Relaxed structures from a DFT study of the L12 Al3Sc(111) / 8.1 N atoms per nm² / L12 Al3Sc(111) junction

They can include metastable forms and reference structures, such as a clean host or a free molecule. Learned potentials proposed many of the starting structures, and made any amorphous part.

The stack (Al90N7Sc30), relaxed in r2SCAN under constraints:
127
Lattice="10.0101 0 0 -5.005 8.669 0 0 0 35" pbc="T T F"
Al 1.668 0 6.5
Sc 6.673 0 6.5
Al -0.834 1.445 6.5
Al 4.171 1.445 6.5
Sc 1.668 2.89 6.5
Al 6.673 2.89 6.5
Al -0.834 4.335 6.5
Al 4.171 4.335 6.5
Sc -3.337 5.779 6.5
Al 1.668 5.779 6.5
Al -0.834 7.224 6.5
Al 4.171 7.224 6.5
Sc 3.337 0 8.859
Al 8.342 0 8.859
Al 0.834 1.445 8.859
Al 5.839 1.445 8.859
Sc -1.668 2.89 8.859
Al 3.337 2.89 8.859
Al 0.834 4.335 8.859
Al 5.839 4.335 8.859
Al -1.668 5.779 8.859
Sc 3.337 5.779 8.859
Al -4.171 7.224 8.859
Al 0.834 7.224 8.859
Al 5.011 0.002 11.212
Al 2.507 1.439 11.229
Al 7.509 1.445 11.229
Al -0.001 2.887 11.22
Al -2.504 4.341 11.21
Al 2.506 4.331 11.215
Al 4.996 5.783 11.23
Al -2.505 7.226 11.216
Al 2.506 7.219 11.229
Sc 10.007 -0.001 11.281
Sc 5.008 2.894 11.263
Sc 0.002 5.779 11.252
Al -0.841 7.242 13.545
Al 1.665 0.015 13.626
Sc 6.675 0.009 13.605
Al 4.163 1.438 13.601
Al 9.182 1.433 13.629
Sc 1.673 2.894 13.589
Al 6.651 2.899 13.609
Al -0.831 4.342 13.598
Al 4.175 4.343 13.589
Sc -3.326 5.808 13.594
Al 1.663 5.779 13.59
Al 4.155 7.213 13.663
Sc 8.307 2.929 15.881
Sc -1.603 8.614 15.916
Al 5.847 1.444 15.999
Al 0.858 1.461 16.044
Al 3.38 2.8 16.002
Al 0.761 4.297 15.972
Al 5.832 4.344 16.034
Sc 3.242 5.648 15.961
Al -1.655 5.766 15.991
Al 0.811 7.168 15.989
Al 5.76 7.181 16.001
Al 3.238 8.65 16.085
N 4.985 8.665 17.04
N 2.427 1.475 17.195
N 0.06 2.84 17.224
N 5.071 5.729 17.204
N 2.343 7.266 17.233
N 7.399 4.359 17.268
N 7.535 1.394 17.374
Al 1.653 0.026 18.446
Al -0.76 1.437 18.387
Al 1.634 2.834 18.439
Al 6.706 2.864 18.445
Al 6.643 5.748 18.44
Al -0.91 7.262 18.449
Al 1.594 8.658 18.422
Al 4.126 4.341 18.486
Sc -0.805 4.394 18.524
Al 1.681 5.767 18.479
Sc 4.141 1.484 18.581
Sc 4.151 7.172 18.576
Al 8.305 2.871 20.8
Al 3.284 8.653 20.831
Sc 0.776 1.397 20.857
Al 5.797 1.412 20.872
Al 3.281 2.855 20.876
Al 0.782 4.303 20.875
Sc 5.781 4.28 20.876
Al 3.284 5.741 20.858
Al -1.725 5.758 20.854
Sc 0.78 7.203 20.851
Al 5.797 7.18 20.862
Al -1.714 8.66 20.867
Al 2.456 1.411 23.24
Sc 7.465 1.416 23.188
Al -0.051 2.863 23.239
Al 4.958 2.857 23.248
Sc 2.449 4.301 23.203
Al 7.468 4.302 23.234
Al -0.053 5.752 23.24
Sc -2.557 7.19 23.196
Al 2.449 7.194 23.238
Al -0.049 8.636 23.241
Al 4.952 8.637 23.235
Al 4.954 5.741 23.251
Sc 4.117 1.415 25.602
Al 9.122 1.415 25.602
Al 1.615 2.859 25.602
Al 6.62 2.859 25.602
Sc -0.888 4.304 25.602
Al 4.117 4.304 25.602
Al 1.615 5.749 25.602
Al 6.62 5.749 25.602
Al -0.888 7.194 25.602
Sc 4.117 7.194 25.602
Al -3.39 8.639 25.602
Al 1.615 8.639 25.602
Sc 0.781 1.415 27.962
Al 5.786 1.415 27.962
Al 3.283 2.859 27.962
Al 8.288 2.859 27.962
Al 0.781 4.304 27.962
Sc 5.786 4.304 27.962
Al -1.722 5.749 27.962
Al 3.283 5.749 27.962
Sc 0.781 7.194 27.962
Al 5.786 7.194 27.962
Al -1.722 8.639 27.962
Al 3.283 8.639 27.962

The stack (Al90N7Sc30), relaxed in r2SCAN under constraints:
127
Lattice="10.0101 0 0 -5.005 8.669 0 0 0 35" pbc="T T F"
Al 1.668 0 6.5
Sc 6.673 0 6.5
Al -0.834 1.445 6.5
Al 4.171 1.445 6.5
Sc 1.668 2.89 6.5
Al 6.673 2.89 6.5
Al -0.834 4.335 6.5
Al 4.171 4.335 6.5
Sc -3.337 5.779 6.5
Al 1.668 5.779 6.5
Al -0.834 7.224 6.5
Al 4.171 7.224 6.5
Sc 3.337 0 8.859
Al 8.342 0 8.859
Al 0.834 1.445 8.859
Al 5.839 1.445 8.859
Sc -1.668 2.89 8.859
Al 3.337 2.89 8.859
Al 0.834 4.335 8.859
Al 5.839 4.335 8.859
Al -1.668 5.779 8.859
Sc 3.337 5.779 8.859
Al -4.171 7.224 8.859
Al 0.834 7.224 8.859
Al 4.994 0.005 11.22
Al 2.509 1.44 11.223
Al 7.509 1.459 11.218
Al 0.003 2.894 11.2
Al 2.519 4.346 11.246
Al 7.509 4.329 11.224
Al 4.99 5.772 11.249
Al -2.506 7.222 11.206
Al 2.51 7.216 11.222
Sc 10.004 -0.001 11.253
Sc 5.003 2.888 11.296
Sc 0.005 5.785 11.253
Sc 6.652 0.052 13.555
Al 9.16 1.432 13.563
Sc 1.646 2.861 13.567
Al -0.827 4.335 13.561
Sc -3.295 5.781 13.58
Al -0.813 7.233 13.57
Al -3.339 8.66 13.563
Al 4.158 1.458 13.674
Al 6.664 2.911 13.672
Al 4.162 4.358 13.722
Al 1.724 5.78 13.655
Al 4.145 7.174 13.66
Sc -1.485 2.891 15.908
Sc -1.773 8.495 15.928
Al 8.315 0.016 15.977
Al 0.853 1.376 15.977
Al 3.247 2.903 16.045
Al 0.888 4.415 15.956
Al -1.623 5.703 16
Al 5.736 7.201 15.971
Al 0.85 7.258 15.967
Al 5.897 1.369 16.062
Al 5.88 4.41 16.057
Al 3.272 5.892 16.054
N 5.018 2.955 17.082
N 2.509 4.425 17.135
N 7.519 1.443 17.216
N 2.413 1.462 17.167
N -2.507 4.346 17.217
N 4.914 5.81 17.156
N 0.039 8.599 17.175
Sc 4.139 1.413 18.387
Al 6.752 2.903 18.362
Al 4.125 4.41 18.367
Al -0.731 7.194 18.437
Al 1.585 0.088 18.46
Al 9.105 1.399 18.451
Sc 1.442 2.924 18.507
Al -0.911 4.389 18.473
Al 1.642 5.716 18.5
Sc -3.256 5.964 18.521
Al 4.232 7.217 18.499
Sc 1.776 8.507 18.545
Al 5.819 1.439 20.806
Al 3.314 2.881 20.794
Al 5.816 4.313 20.752
Al 8.318 0.011 20.915
Al 0.838 1.458 20.895
Sc 8.338 2.887 20.89
Al 0.83 4.328 20.899
Al -1.7 5.759 20.898
Sc 3.316 5.793 20.883
Al 0.819 7.24 20.915
Al 5.818 7.206 20.904
Sc -1.707 8.621 20.94
Sc 10 0.005 23.229
Sc 4.998 2.906 23.187
Sc -0.019 5.779 23.229
Al 5.001 0.011 23.26
Al 7.486 1.446 23.256
Al 2.492 1.461 23.258
Al -0.013 2.893 23.277
Al 2.489 4.33 23.251
Al 7.488 4.34 23.253
Al 4.995 5.782 23.253
Al -2.521 7.222 23.289
Al 2.49 7.224 23.279
Al 1.654 0.002 25.627
Sc 6.659 0.002 25.627
Al 4.157 1.447 25.627
Al 9.162 1.447 25.627
Sc 1.654 2.892 25.627
Al 6.659 2.892 25.627
Al -0.848 4.337 25.627
Al 4.157 4.337 25.627
Al 1.654 5.782 25.627
Sc 6.66 5.782 25.627
Al -0.848 7.227 25.627
Al 4.157 7.227 25.627
Sc 3.323 0.002 27.986
Al 8.328 0.002 27.986
Al 0.82 1.447 27.986
Al 5.825 1.447 27.986
Al 3.323 2.892 27.986
Sc 8.328 2.892 27.986
Al 0.82 4.337 27.986
Al 5.825 4.337 27.986
Al -1.682 5.782 27.986
Sc 3.323 5.782 27.986
Al 0.82 7.227 27.986
Al 5.825 7.227 27.986

The stack (Al90N7Sc30), relaxed in r2SCAN under constraints:
127
Lattice="10.0101 0 0 -5.005 8.669 0 0 0 35" pbc="T T F"
Al 1.668 0 6.5
Sc 6.673 0 6.5
Al -0.834 1.445 6.5
Al 4.171 1.445 6.5
Sc 1.668 2.89 6.5
Al 6.673 2.89 6.5
Al -0.834 4.335 6.5
Al 4.171 4.335 6.5
Sc -3.337 5.779 6.5
Al 1.668 5.779 6.5
Al -0.834 7.224 6.5
Al 4.171 7.224 6.5
Sc 3.337 0 8.859
Al 8.342 0 8.859
Al 0.834 1.445 8.859
Al 5.839 1.445 8.859
Sc -1.668 2.89 8.859
Al 3.337 2.89 8.859
Al 0.834 4.335 8.859
Al 5.839 4.335 8.859
Al -1.668 5.779 8.859
Sc 3.337 5.779 8.859
Al -4.171 7.224 8.859
Al 0.834 7.224 8.859
Sc 0.004 0.003 11.244
Al 4.997 0.003 11.231
Al 2.512 1.441 11.234
Al 7.511 1.455 11.234
Al 0.002 2.889 11.211
Al 2.511 4.339 11.23
Al 7.508 4.324 11.231
Sc -0.004 5.776 11.245
Al 4.998 5.775 11.225
Al -2.504 7.222 11.205
Al 2.5 7.229 11.203
Sc 5.007 2.888 11.307
Al 4.172 7.219 13.548
Al 1.679 0.008 13.576
Al -0.837 1.453 13.575
Sc 1.676 2.894 13.606
Al -0.844 4.326 13.577
Al 1.672 5.773 13.557
Sc 6.663 5.781 13.591
Al -0.84 7.229 13.566
Sc 1.661 8.667 13.599
Al 4.164 1.445 13.687
Al 6.68 2.893 13.698
Al 4.171 4.331 13.677
Sc 3.252 5.941 15.9
Sc -1.752 8.499 15.94
Al 8.381 0.054 15.961
Al 0.907 1.386 16.014
Sc -1.45 2.885 15.962
Al 0.898 4.412 16.03
Al -1.644 5.72 15.984
Al 0.757 7.219 15.976
Al 5.754 7.231 16.015
Al 5.871 1.372 16.067
Al 3.258 2.892 16.1
Al 5.882 4.419 16.087
N 4.966 2.888 17.101
N 7.534 1.294 17.247
N -2.457 4.413 17.21
N 2.504 4.358 17.243
N 5.008 5.809 17.229
N 2.513 1.44 17.26
N 0.077 8.655 17.305
Al 4.125 1.389 18.409
Sc 6.722 2.88 18.419
Al 4.12 4.444 18.382
Al 1.726 8.563 18.403
Al 1.647 0.091 18.487
Al 9.154 1.345 18.492
Al -0.847 4.474 18.473
Al 1.708 5.792 18.481
Sc -3.245 5.984 18.542
Al 4.168 7.201 18.482
Al -0.747 7.29 18.518
Sc 1.484 2.914 18.552
Al 8.29 0.045 20.815
Al 5.859 1.445 20.777
Al 3.38 2.902 20.776
Al 5.873 4.349 20.823
Al 0.864 7.306 20.823
Sc 3.296 0.012 20.921
Al 0.855 1.474 20.914
Al 0.876 4.382 20.906
Al -1.66 5.812 20.912
Sc 3.364 5.778 20.923
Al 5.827 7.237 20.908
Sc -1.582 2.951 20.957
Sc 0.005 0.027 23.225
Al 5.023 0.039 23.245
Al 7.5 1.47 23.249
Sc 4.999 2.923 23.203
Sc 0.015 5.812 23.226
Al 2.508 1.48 23.267
Al 0.016 2.919 23.296
Al -2.506 4.37 23.268
Al 2.509 4.358 23.267
Al 5.02 5.805 23.267
Al -2.493 7.254 23.287
Al 2.504 7.265 23.267
Al 1.677 0.033 25.631
Sc 6.682 0.033 25.631
Al -0.826 1.477 25.631
Al 4.179 1.477 25.631
Sc 1.677 2.922 25.631
Al 6.682 2.922 25.631
Al -0.826 4.367 25.631
Al 4.179 4.367 25.631
Sc -3.329 5.812 25.631
Al 1.676 5.812 25.631
Al -0.826 7.257 25.631
Al 4.179 7.257 25.631
Sc 3.345 0.033 27.99
Al 8.35 0.033 27.99
Al 0.842 1.477 27.99
Al 5.847 1.477 27.99
Sc -1.66 2.922 27.99
Al 3.345 2.922 27.99
Al 0.842 4.367 27.99
Al 5.847 4.367 27.99
Al -1.66 5.812 27.99
Sc 3.345 5.812 27.99
Al -4.163 7.257 27.99
Al 0.842 7.257 27.99

The stack (Al90N7Sc30), relaxed in r2SCAN under constraints:
127
Lattice="10.0101 0 0 -5.005 8.669 0 0 0 35" pbc="T T F"
Al 1.668 0 6.5
Sc 6.673 0 6.5
Al -0.834 1.445 6.5
Al 4.171 1.445 6.5
Sc 1.668 2.89 6.5
Al 6.673 2.89 6.5
Al -0.834 4.335 6.5
Al 4.171 4.335 6.5
Sc -3.337 5.779 6.5
Al 1.668 5.779 6.5
Al -0.834 7.224 6.5
Al 4.171 7.224 6.5
Sc 3.337 0 8.859
Al 8.342 0 8.859
Al 0.834 1.445 8.859
Al 5.839 1.445 8.859
Sc -1.668 2.89 8.859
Al 3.337 2.89 8.859
Al 0.834 4.335 8.859
Al 5.839 4.335 8.859
Al -1.668 5.779 8.859
Sc 3.337 5.779 8.859
Al -4.171 7.224 8.859
Al 0.834 7.224 8.859
Al 4.994 0.001 11.225
Al 2.498 1.452 11.21
Al 7.514 1.464 11.225
Al -0.013 2.891 11.229
Al -2.506 4.345 11.21
Al 2.504 4.35 11.228
Al 4.988 5.779 11.233
Al -2.498 7.238 11.23
Al 2.499 7.233 11.208
Sc 10.005 0.002 11.272
Sc 4.999 2.892 11.271
Sc -0.001 5.784 11.256
Al -0.851 4.307 13.546
Al 1.739 0.006 13.585
Sc 6.67 0.015 13.563
Al 4.155 1.411 13.58
Sc 1.667 2.893 13.583
Al 6.747 2.891 13.583
Al 1.709 5.779 13.599
Sc 6.659 5.792 13.584
Al 4.142 7.193 13.59
Al -0.816 1.413 13.697
Al 4.182 4.299 13.689
Al -0.807 7.168 13.688
Al 5.913 1.613 15.847
Al 0.875 1.446 15.893
Al 5.894 4.32 15.886
Al 0.949 4.448 15.88
Al 0.938 7.258 15.861
Al -4.133 7.421 15.855
Al -1.835 5.837 16.012
Sc 3.456 0.029 16.072
Al 8.276 0.001 16.051
Al 3.26 2.856 16.077
Sc -1.541 2.956 16.149
Sc 3.457 5.794 16.096
N -0.546 4.823 16.964
N 7.273 1.283 17.241
N 2.286 4.149 17.278
N -2.774 7.073 17.261
N 5.088 4.803 17.544
N 0.101 7.678 17.512
N 0.112 1.945 17.582
Sc 1.099 5.884 18.39
Sc 1.151 0.137 18.464
Al 6.259 0.146 18.501
Sc 6.153 3.037 18.463
Al 6.254 5.931 18.518
Al 1.336 2.992 18.561
Al -1.363 4.422 18.647
Al -1.384 7.373 18.639
Al 3.671 1.52 18.667
Al 8.632 1.548 18.658
Al 3.629 4.461 18.664
Al 3.639 7.321 18.654
Al 0.362 4.355 20.844
Al 2.863 0.064 20.934
Al 5.369 1.477 20.88
Al 7.867 2.945 20.944
Al 2.849 5.853 20.92
Al 5.361 7.261 20.876
Sc 7.873 0.068 20.98
Al 0.392 1.476 21.018
Sc 2.886 2.949 20.995
Al 5.401 4.372 21.003
Sc -2.134 5.84 20.96
Al 0.39 7.255 20.988
Sc 4.545 0.074 23.295
Al 9.555 0.071 23.336
Al 2.039 1.509 23.347
Al 7.041 1.531 23.327
Sc -0.459 2.97 23.297
Al 4.558 2.961 23.338
Al 2.037 4.419 23.326
Al 7.046 4.406 23.344
Al -0.456 5.852 23.325
Sc 4.542 5.855 23.297
Al -2.972 7.307 23.325
Al 2.036 7.293 23.34
Sc 1.206 0.069 25.7
Al 6.211 0.069 25.7
Al 3.709 1.514 25.7
Al 8.714 1.514 25.7
Al 1.206 2.958 25.7
Sc 6.211 2.958 25.7
Al -1.297 4.403 25.7
Al 3.709 4.403 25.7
Sc 1.206 5.848 25.7
Al 6.211 5.848 25.7
Al -1.297 7.293 25.7
Al 3.709 7.293 25.7
Al 2.874 0.069 28.06
Sc 7.879 0.069 28.06
Al 0.372 1.514 28.06
Al 5.377 1.514 28.06
Sc 2.874 2.958 28.06
Al 7.879 2.958 28.06
Al 0.372 4.403 28.06
Al 5.377 4.403 28.06
Sc -2.131 5.848 28.06
Al 2.874 5.848 28.06
Al 0.372 7.293 28.06
Al 5.377 7.293 28.06

The stack (Al90N7Sc30), relaxed in r2SCAN under constraints:
127
Lattice="10.0101 0 0 -5.005 8.669 0 0 0 35" pbc="T T F"
Al 1.668 0 6.5
Sc 6.673 0 6.5
Al -0.834 1.445 6.5
Al 4.171 1.445 6.5
Sc 1.668 2.89 6.5
Al 6.673 2.89 6.5
Al -0.834 4.335 6.5
Al 4.171 4.335 6.5
Sc -3.337 5.779 6.5
Al 1.668 5.779 6.5
Al -0.834 7.224 6.5
Al 4.171 7.224 6.5
Sc 3.337 0 8.859
Al 8.342 0 8.859
Al 0.834 1.445 8.859
Al 5.839 1.445 8.859
Sc -1.668 2.89 8.859
Al 3.337 2.89 8.859
Al 0.834 4.335 8.859
Al 5.839 4.335 8.859
Al -1.668 5.779 8.859
Sc 3.337 5.779 8.859
Al -4.171 7.224 8.859
Al 0.834 7.224 8.859
Al 2.507 1.439 11.217
Al 7.505 1.446 11.217
Al -0.006 2.89 11.217
Al -2.5 4.33 11.222
Al 2.504 4.336 11.22
Al 5.007 5.782 11.214
Al -2.498 7.223 11.217
Al 2.505 7.227 11.214
Al -0.005 8.668 11.222
Sc 0.003 0.006 11.263
Sc 5 2.89 11.276
Sc 0.002 5.776 11.276
Al 1.674 0.007 13.593
Sc 6.686 0.014 13.586
Al 4.156 1.421 13.641
Al -0.831 1.454 13.593
Sc 1.677 2.902 13.576
Al 6.669 2.903 13.596
Al -0.846 4.309 13.641
Al 4.175 4.328 13.612
Sc -3.328 5.795 13.586
Al 1.66 5.779 13.612
Al -0.822 7.229 13.597
Al 4.171 7.223 13.604
Sc 3.326 5.763 15.897
Al 5.755 1.442 15.983
Al 0.849 1.472 16.018
Sc 8.28 2.806 15.96
Al 3.26 2.853 16.008
Al 0.839 4.25 16.007
Al 5.841 4.341 16.027
Al -1.631 5.707 15.983
Al 0.837 7.23 16.027
Al 5.774 7.206 15.977
Sc -1.711 8.576 15.959
Al 3.353 8.604 15.976
N 7.407 4.376 17.222
N 0.084 8.605 17.221
N 2.413 1.453 17.258
N 0.048 2.818 17.253
N 5.062 5.695 17.254
N 2.398 7.231 17.256
N 2.474 4.288 17.424
Al 1.63 2.828 18.423
Al 6.647 5.752 18.435
Al 1.653 8.634 18.434
Al 9.137 1.48 18.502
Al 6.681 2.884 18.509
Al 4.165 4.386 18.477
Al 1.711 5.802 18.478
Al -0.847 7.23 18.508
Sc 4.22 7.313 18.516
Al -3.29 8.656 18.502
Sc 4.201 1.427 18.551
Sc -0.868 4.353 18.55
Al 3.317 5.753 20.827
Sc 0.799 1.394 20.894
Al 5.811 1.392 20.895
Al 3.291 2.846 20.869
Al 8.315 2.86 20.857
Al 0.815 4.277 20.869
Sc 5.795 4.279 20.889
Al -1.704 5.73 20.895
Sc 0.8 7.162 20.889
Al 5.813 7.179 20.886
Al -1.687 8.635 20.857
Al 3.305 8.626 20.886
Sc 7.479 1.397 23.214
Sc 2.474 4.291 23.209
Sc -2.535 7.177 23.214
Al 2.476 1.4 23.257
Al -0.033 2.848 23.257
Al 4.975 2.845 23.258
Al 7.477 4.288 23.263
Al -0.03 5.735 23.259
Al 4.971 5.739 23.255
Al 2.478 7.179 23.255
Al -0.032 8.622 23.263
Al 4.974 8.625 23.261
Sc 4.14 1.398 25.621
Al 9.145 1.398 25.621
Al 1.638 2.843 25.621
Al 6.643 2.843 25.621
Sc -0.865 4.288 25.621
Al 4.14 4.288 25.621
Al 1.638 5.733 25.621
Al 6.643 5.733 25.621
Al -0.865 7.178 25.621
Sc 4.14 7.178 25.621
Al -3.367 8.623 25.621
Al 1.638 8.623 25.621
Sc 0.803 1.398 27.98
Al 5.809 1.398 27.98
Al 3.306 2.843 27.98
Al 8.311 2.843 27.98
Al 0.803 4.288 27.98
Sc 5.809 4.288 27.98
Al -1.699 5.733 27.98
Al 3.306 5.733 27.98
Sc 0.803 7.178 27.98
Al 5.809 7.178 27.98
Al -1.699 8.623 27.98
Al 3.306 8.623 27.98

One of the parted halves (Al44N5Sc15), relaxed in r2SCAN with the first 24 atoms held:
64
Lattice="10.0101 0 0 -5.005 8.669 0 0 0 35" pbc="T T F"
Al 1.668 0 6.5
Sc 6.673 0 6.5
Al -0.834 1.445 6.5
Al 4.171 1.445 6.5
Sc 1.668 2.89 6.5
Al 6.673 2.89 6.5
Al -0.834 4.335 6.5
Al 4.171 4.335 6.5
Sc -3.337 5.779 6.5
Al 1.668 5.779 6.5
Al -0.834 7.224 6.5
Al 4.171 7.224 6.5
Sc 3.337 0 8.859
Al 8.342 0 8.859
Al 0.834 1.445 8.859
Al 5.839 1.445 8.859
Sc -1.668 2.89 8.859
Al 3.337 2.89 8.859
Al 0.834 4.335 8.859
Al 5.839 4.335 8.859
Al -1.668 5.779 8.859
Sc 3.337 5.779 8.859
Al -4.171 7.224 8.859
Al 0.834 7.224 8.859
Sc 0.027 0.015 11.207
Al 2.517 1.464 11.219
Al 0 2.893 11.203
Sc 4.984 2.932 11.222
Sc 0.011 5.77 11.194
Al -2.492 7.215 11.231
Al 2.5 7.236 11.219
Al 4.995 0.027 11.306
Al 7.479 1.454 11.283
Al 2.495 4.338 11.258
Al 7.501 4.326 11.268
Al 4.998 5.798 11.264
Al 9.152 1.413 13.499
Al 1.808 0.006 13.61
Al -0.856 4.392 13.562
Al 1.687 5.75 13.573
Al -0.851 7.196 13.6
Al 4.26 7.27 13.567
Al 4.107 1.453 13.677
Sc 1.598 2.879 13.715
Sc 6.647 5.78 13.714
Al 6.682 2.879 13.779
Al 4.163 4.33 13.752
Sc 1.725 8.619 13.798
N 5.689 1.523 14.631
N 1.038 2.653 15.915
Sc -0.98 2.835 15.929
Sc 3.327 6.172 15.939
Al 0.629 6.883 15.884
Al -1.515 5.632 16.019
N -3.316 6.01 16.037
Al -4.092 7.657 15.954
Al 2.199 1.227 16.223
Al 6.181 4.255 16.187
Al 1.33 4.431 16.246
Al 8.581 0.203 16.304
N 1.95 8.029 16.323
Sc 5.749 1.216 16.6
Al 3.782 3.481 16.804
N 3.785 1.682 16.994

One of the parted halves (Al46N2Sc15), relaxed in r2SCAN with the first 24 atoms held:
63
Lattice="10.0101 0 0 -5.005 8.669 0 0 0 35" pbc="T T F"
Al 1.673 0 25.609
Sc 6.678 0 25.609
Al -0.829 1.445 25.609
Al 4.176 1.445 25.609
Sc 1.673 2.89 25.609
Al 6.678 2.89 25.609
Al -0.829 4.335 25.609
Al 4.176 4.335 25.609
Sc -3.332 5.779 25.609
Al 1.673 5.779 25.609
Al -0.829 7.224 25.609
Al 4.176 7.224 25.609
Sc 3.341 0 27.968
Al 8.346 0 27.968
Al 0.839 1.445 27.968
Al 5.844 1.445 27.968
Sc -1.664 2.89 27.968
Al 3.341 2.89 27.968
Al 0.839 4.335 27.968
Al 5.844 4.335 27.968
Al -1.664 5.779 27.968
Sc 3.341 5.779 27.968
Al -4.166 7.224 27.968
Al 0.839 7.224 27.968
Al 4.605 2.89 16.573
N 5.596 1.545 17.453
N 5.596 4.235 17.453
Al 6.657 2.89 18.344
Al 1.615 5.794 18.347
Al -3.391 8.655 18.347
Sc 6.61 0.059 18.449
Al -0.759 1.436 18.43
Sc 1.744 2.89 18.422
Al -0.759 4.345 18.43
Sc 6.611 5.721 18.45
Al 4.036 1.243 18.509
Al 4.036 4.537 18.51
Al -0.84 7.077 18.49
Al 4.165 7.371 18.49
Al 8.361 0.02 20.849
Al 0.832 1.439 20.808
Al 3.372 2.89 20.81
Sc 8.292 2.89 20.834
Al 0.832 4.341 20.808
Al -1.649 5.76 20.849
Al 0.829 7.177 20.843
Al -4.176 7.272 20.843
Al 5.823 1.434 20.907
Al 5.823 4.346 20.907
Sc 3.347 5.805 20.898
Sc -1.658 8.644 20.898
Sc 0.005 0.008 23.234
Al 2.501 1.447 23.236
Al 7.508 1.447 23.236
Al 0.001 2.89 23.208
Sc 5 2.89 23.233
Al -2.503 4.333 23.236
Al 2.501 4.333 23.236
Sc 0.005 5.771 23.234
Al 5.012 5.788 23.246
Al -2.503 7.21 23.234
Al 2.502 7.239 23.234
Al 0.007 8.661 23.246

One of the parted halves (Al54N7Sc18), relaxed in r2SCAN with the first 24 atoms held:
79
Lattice="10.0101 0 0 -5.005 8.669 0 0 0 35" pbc="T T F"
Al 1.673 0 25.609
Sc 6.678 0 25.609
Al -0.829 1.445 25.609
Al 4.176 1.445 25.609
Sc 1.673 2.89 25.609
Al 6.678 2.89 25.609
Al -0.829 4.335 25.609
Al 4.176 4.335 25.609
Sc -3.332 5.779 25.609
Al 1.673 5.779 25.609
Al -0.829 7.224 25.609
Al 4.176 7.224 25.609
Sc 3.341 0 27.968
Al 8.346 0 27.968
Al 0.839 1.445 27.968
Al 5.844 1.445 27.968
Sc -1.664 2.89 27.968
Al 3.341 2.89 27.968
Al 0.839 4.335 27.968
Al 5.844 4.335 27.968
Al -1.664 5.779 27.968
Sc 3.341 5.779 27.968
Al -4.166 7.224 27.968
Al 0.839 7.224 27.968
Sc -1.575 2.886 15.861
Sc 3.295 5.853 15.863
Sc -1.71 8.589 15.863
Al 8.377 0.033 16.03
Al 0.852 1.394 16.03
Al 0.852 4.378 16.029
Al -1.634 5.74 16.029
Al 0.789 7.211 16.029
Al 5.795 7.23 16.027
Al 5.814 1.49 16.068
Al 3.398 2.887 16.067
Al 5.814 4.284 16.069
N 5.006 0.002 17.226
N 2.51 1.443 17.225
N 7.506 1.446 17.225
N 2.51 4.329 17.225
N 7.505 4.327 17.225
N 5.007 5.77 17.226
N 5.007 2.886 17.494
Al 1.651 0.058 18.446
Al 4.132 1.372 18.399
Al 9.135 1.394 18.444
Al 6.756 2.886 18.397
Al -0.875 4.379 18.444
Al 4.132 4.401 18.399
Al 1.651 5.714 18.446
Al -0.769 7.235 18.445
Al 4.237 7.207 18.445
Sc 1.513 2.886 18.535
Sc -3.256 5.912 18.534
Sc 1.749 8.53 18.535
Al 5.842 1.443 20.814
Al 3.343 2.888 20.812
Al 5.842 4.332 20.814
Sc 3.341 0.002 20.859
Al 0.836 1.441 20.891
Sc 8.339 2.888 20.857
Al 0.836 4.334 20.891
Al -1.664 5.779 20.891
Sc 3.341 5.774 20.858
Al -4.168 7.224 20.89
Al 0.836 7.22 20.891
Al 3.341 8.666 20.891
Sc 0.004 -0.001 23.217
Al 5.014 0.004 23.237
Al 7.504 1.442 23.236
Al 2.509 1.452 23.237
Sc 5.011 2.889 23.191
Al 2.509 4.326 23.237
Al 7.504 4.336 23.236
Sc 0.004 5.778 23.217
Al 5.014 5.774 23.237
Al -0.001 2.889 23.253
Al -2.497 7.228 23.253
Al 2.509 7.219 23.253

One of the parted halves (Al46N7Sc15), relaxed in r2SCAN with the first 24 atoms held:
68
Lattice="10.0101 0 0 -5.005 8.669 0 0 0 35" pbc="T T F"
Al 1.668 0 6.5
Sc 6.673 0 6.5
Al -0.834 1.445 6.5
Al 4.171 1.445 6.5
Sc 1.668 2.89 6.5
Al 6.673 2.89 6.5
Al -0.834 4.335 6.5
Al 4.171 4.335 6.5
Sc -3.337 5.779 6.5
Al 1.668 5.779 6.5
Al -0.834 7.224 6.5
Al 4.171 7.224 6.5
Sc 3.337 0 8.859
Al 8.342 0 8.859
Al 0.834 1.445 8.859
Al 5.839 1.445 8.859
Sc -1.668 2.89 8.859
Al 3.337 2.89 8.859
Al 0.834 4.335 8.859
Al 5.839 4.335 8.859
Al -1.668 5.779 8.859
Sc 3.337 5.779 8.859
Al -4.171 7.224 8.859
Al 0.834 7.224 8.859
Sc 10.001 0.001 11.21
Al 2.507 1.443 11.244
Sc 5.015 2.896 11.21
Al -2.501 4.338 11.245
Sc -0.002 5.774 11.199
Al -2.496 7.24 11.237
Al 2.498 7.223 11.249
Al 7.501 1.441 11.253
Al -0.004 2.885 11.265
Al 2.505 4.326 11.251
Al 4.985 5.784 11.255
Al -0.005 8.668 11.258
Al 1.626 0.026 13.534
Al -0.806 1.422 13.617
Al 4.187 1.449 13.574
Al 6.634 2.878 13.607
Al 4.194 4.288 13.604
Al -0.834 4.37 13.59
Al 1.661 5.791 13.592
Al -0.795 7.198 13.555
Al 4.169 7.234 13.589
Sc 6.649 5.802 13.68
Sc 1.662 2.904 13.781
Sc 1.707 8.661 13.801
Al -1.748 8.612 15.641
Sc 8.303 2.869 15.944
Al 0.643 4.541 15.941
Al 5.846 4.246 16.045
Sc 3.324 5.719 16.002
Al 5.772 1.514 16.126
Al 3.531 2.876 16.117
Al -1.769 5.682 16.11
Al 0.685 7.102 16.127
Al 5.773 7.228 16.142
N 1.73 3.096 16.22
N 1.709 8.62 16.182
Al 0.807 1.548 16.568
N 4.116 1.32 16.924
N -1.001 7.213 16.912
N -3.278 8.664 16.878
Al 3.373 8.661 16.885
N 4.206 7.095 17.07
N -0.873 1.581 17.2
Sc -1.701 8.62 18.129
